Relaxed point defects in TiNbN2 (P4/mmm)

Each is one defect in a periodic cell, named by the atoms that it adds and removes. Nearby atoms may have rearranged, and its site needn't be the most stable one. Unless it was free, the lattice is the bulk crystal's, which may come from another functional.

Ge in place of one N atom (GeN35Nb18Ti18), relaxed in r2SCAN:
72
Lattice="-3.0655 -3.0655 8.6472 6.1311 -6.1311 4.3236 3.0655 9.1966 0" pbc="T T T"
N -0.09 -0.036 2.142
Nb 4.637 4.559 2.15
Nb 1.519 4.684 2.145
N 3.166 6.122 2.148
N 3.055 -3.048 2.175
Nb 1.545 -1.432 2.179
N 3.128 0.025 2.175
N 3.023 3.078 2.212
Nb 1.504 1.436 2.39
N 4.568 -4.595 4.329
Ti 3.062 -3.062 4.329
N 1.517 -1.549 4.329
N 4.535 -1.466 4.309
Ti 0 0 4.324
Ti 6.137 0.019 4.304
N 4.577 1.541 4.32
N 7.594 1.481 4.325
Ti 9.043 2.925 4.267
Ti 0.028 3.081 4.348
Ti 3.059 3.079 4.328
Ti 6.112 3.074 4.299
N 1.533 4.598 4.324
N 4.59 4.6 4.332
Ti 3.037 6.115 4.299
Ti 5.989 -2.916 4.362
Ti 3.058 -0.019 4.354
N 1.544 1.545 4.451
Nb -1.504 -1.436 6.257
N -0.023 -3.073 6.443
N 6.153 3.034 6.448
Nb 4.59 -4.588 6.483
Nb 1.578 -4.55 6.51
N 3.066 -3.066 6.485
N 6.154 -3.058 6.528
Nb 4.553 -1.582 6.461
Nb 1.541 -1.544 6.488
N 0.09 0.036 6.506
N 3.044 0.031 6.523
N 6.038 -0.031 6.475
Nb 7.661 1.391 6.473
Nb 4.598 1.533 6.485
Nb 1.536 1.675 6.498
N -0.101 3.074 6.499
N 3.159 3.097 6.496
Nb 1.547 4.513 6.502
N 7.652 1.52 8.52
Ti 3.073 -6.112 8.617
N 4.614 -4.582 8.641
Ti 0.142 -3.215 8.609
Ti 3.07 -3.069 8.642
Ge -1.533 -1.533 8.647
N 1.563 -1.536 8.642
N 4.606 -1.535 8.639
Ti 6.137 -0.014 8.642
N 1.602 1.585 8.646
Ti 0 3.066 8.647
N 1.597 -4.666 8.662
Ti 3.084 -0.008 8.671
Ti 0.153 0.14 8.704
N 4.62 1.524 8.651
Ti 3.06 3.046 8.667
N 1.536 4.58 8.662
N 3.003 -6.156 10.796
Nb 4.586 -4.699 10.791
Nb 1.533 -4.598 10.809
N 3.076 -3.083 10.796
Nb 1.543 -1.492 10.792
Nb 4.56 -1.494 10.821
N 3.066 0 10.809
N 6.173 -0.013 10.759
Nb 4.588 1.492 10.826
N 4.595 -4.58 12.956
